Relaxed structures: P63/mmc NiSb(10-10) on P63/mmc Hf(10-10)

4 cells of NiSb(10-10) on 5 of Hf(10-10), with [0001] along [0001]; the film is strained by +1.6% and −1.6% in the plane and +0.1% along its normal. The learned potential PET-MAD placed the film on the substrate, for up to three pairs of terminations. DFT then relaxed up to 6 Å on each side of the interface, with the rest of the substrate held and the rest of the film rigid, and the same atoms of each slab alone.

The interface (50 Hf, 32 Ni and 32 Sb atoms), relaxed in r2SCAN+rVV10:
114
Lattice="0 5.022 0 -15.9136 0 0 0 0 40.32" pbc="T T F"
Hf -12.748 3.772 7.378
Hf -9.566 3.772 7.378
Hf -6.383 3.772 7.378
Hf -3.2 3.772 7.378
Hf -0.017 3.772 7.378
Hf -14.337 1.257 8.268
Hf -11.155 1.257 8.268
Hf -7.972 1.257 8.268
Hf -4.789 1.257 8.268
Hf -1.607 1.257 8.268
Hf -14.332 3.771 10.047
Hf -11.149 3.771 10.047
Hf -7.966 3.771 10.047
Hf -4.784 3.771 10.047
Hf -1.601 3.771 10.047
Hf -12.739 1.257 10.992
Hf -9.556 1.257 10.992
Hf -6.374 1.257 10.992
Hf -3.191 1.257 10.992
Hf -0.008 1.257 10.992
Hf -12.731 3.767 12.819
Hf -9.548 3.767 12.819
Hf -6.365 3.767 12.819
Hf -3.183 3.767 12.819
Hf 0 3.767 12.819
Hf -14.322 1.256 13.738
Hf -11.139 1.256 13.738
Hf -7.957 1.256 13.738
Hf -4.774 1.256 13.738
Hf -1.591 1.256 13.738
Hf -11.162 3.766 15.426
Hf -7.929 3.766 15.449
Hf -14.327 3.766 15.578
Hf -4.769 3.766 15.605
Hf -1.589 3.767 15.694
Hf -9.554 1.254 16.539
Hf -12.674 1.256 16.6
Hf -6.423 1.255 16.619
Hf -15.869 1.255 16.689
Hf -3.213 1.255 16.697
Hf -9.564 3.764 17.946
Hf -12.576 3.767 18.067
Hf -6.515 3.766 18.127
Hf -15.787 3.766 18.439
Hf -3.271 3.766 18.488
Hf -11.087 1.257 19.421
Hf -8.017 1.256 19.435
Hf -14.228 1.254 19.45
Hf -4.855 1.255 19.454
Hf -1.574 1.255 19.476
Sb -13.47 3.765 20.747
Sb -9.475 3.767 20.744
Sb -5.463 3.766 20.759
Sb -1.515 3.765 20.821
Ni -15.463 0.036 21.679
Ni -3.481 0.04 21.662
Ni -15.463 2.473 21.68
Ni -3.481 2.47 21.663
Ni -11.509 0.018 21.841
Ni -7.423 0.018 21.804
Ni -11.508 2.492 21.842
Ni -7.423 2.492 21.804
Sb -13.501 1.254 22.921
Sb -9.458 1.255 22.886
Sb -5.441 1.255 22.915
Sb -1.517 1.255 22.901
Sb -15.442 3.766 24.006
Sb -3.498 3.766 23.996
Sb -11.469 3.766 24.099
Sb -7.47 3.766 24.079
Ni -1.514 2.517 25.149
Ni -1.514 5.014 25.149
Ni -13.465 2.515 25.17
Ni -9.467 2.512 25.165
Ni -5.474 2.515 25.165
Ni -13.466 5.016 25.17
Ni -9.467 5.019 25.165
Ni -5.474 5.016 25.165
Sb -15.437 1.255 26.286
Sb -11.459 1.255 26.286
Sb -7.48 1.255 26.286
Sb -3.502 1.255 26.286
Sb -13.448 3.766 27.436
Sb -9.469 3.766 27.436
Sb -5.491 3.766 27.436
Sb -1.512 3.766 27.436
Ni -15.435 2.517 28.545
Ni -11.457 2.517 28.545
Ni -7.478 2.517 28.545
Ni -3.5 2.517 28.545
Ni -15.437 5.014 28.546
Ni -11.459 5.014 28.546
Ni -7.48 5.014 28.546
Ni -3.502 5.014 28.546
Sb -13.447 1.255 29.611
Sb -9.469 1.255 29.611
Sb -5.49 1.255 29.611
Sb -1.512 1.255 29.611
Sb -15.437 3.765 30.907
Sb -11.459 3.765 30.907
Sb -7.481 3.765 30.907
Sb -3.502 3.765 30.907
Ni -13.449 0.022 31.821
Ni -9.47 0.022 31.821
Ni -5.492 0.022 31.821
Ni -1.514 0.022 31.821
Ni -13.447 2.486 31.822
Ni -9.468 2.486 31.822
Ni -5.49 2.486 31.822
Ni -1.512 2.486 31.822
Sb -15.436 1.254 32.961
Sb -11.457 1.254 32.961
Sb -7.479 1.254 32.961
Sb -3.501 1.254 32.961

The strained slab of P63/mmc NiSb(10-10) alone (32 Ni and 32 Sb atoms), relaxed in r2SCAN+rVV10:
64
Lattice="0 5.022 0 -15.9136 0 0 0 0 25.6" pbc="T T F"
Sb -13.439 3.765 6.701
Sb -9.461 3.765 6.701
Sb -5.483 3.765 6.701
Sb -1.504 3.765 6.701
Ni -15.431 2.533 7.841
Ni -11.452 2.533 7.841
Ni -7.474 2.533 7.841
Ni -3.495 2.533 7.841
Ni -15.429 4.997 7.839
Ni -11.451 4.997 7.839
Ni -7.472 4.997 7.839
Ni -3.494 4.997 7.839
Sb -13.44 1.254 8.756
Sb -9.462 1.254 8.756
Sb -5.484 1.254 8.756
Sb -1.505 1.254 8.756
Sb -15.428 3.766 10.05
Sb -11.45 3.766 10.05
Sb -7.471 3.766 10.05
Sb -3.493 3.766 10.05
Ni -13.439 0.007 11.117
Ni -9.46 0.007 11.117
Ni -5.482 0.007 11.117
Ni -1.503 0.007 11.117
Ni -13.439 2.504 11.115
Ni -9.461 2.504 11.115
Ni -5.482 2.504 11.115
Ni -1.504 2.504 11.115
Sb -15.429 1.255 12.224
Sb -11.45 1.255 12.224
Sb -7.472 1.255 12.224
Sb -3.494 1.255 12.224
Sb -13.439 3.766 13.374
Sb -9.461 3.766 13.374
Sb -5.483 3.766 13.374
Sb -1.504 3.766 13.374
Ni -15.427 2.517 14.483
Ni -11.449 2.517 14.483
Ni -7.47 2.517 14.483
Ni -3.492 2.517 14.483
Ni -15.429 5.015 14.485
Ni -11.451 5.015 14.485
Ni -7.472 5.015 14.485
Ni -3.494 5.015 14.485
Sb -13.439 1.255 15.549
Sb -9.46 1.255 15.549
Sb -5.482 1.255 15.549
Sb -1.504 1.255 15.549
Sb -15.429 3.765 16.845
Sb -11.451 3.765 16.845
Sb -7.472 3.765 16.845
Sb -3.494 3.765 16.845
Ni -13.441 0.022 17.759
Ni -9.462 0.022 17.759
Ni -5.484 0.022 17.759
Ni -1.505 0.022 17.759
Ni -13.439 2.486 17.76
Ni -9.46 2.486 17.76
Ni -5.482 2.486 17.76
Ni -1.503 2.486 17.76
Sb -15.428 1.254 18.899
Sb -11.449 1.254 18.899
Sb -7.471 1.254 18.899
Sb -3.492 1.254 18.899
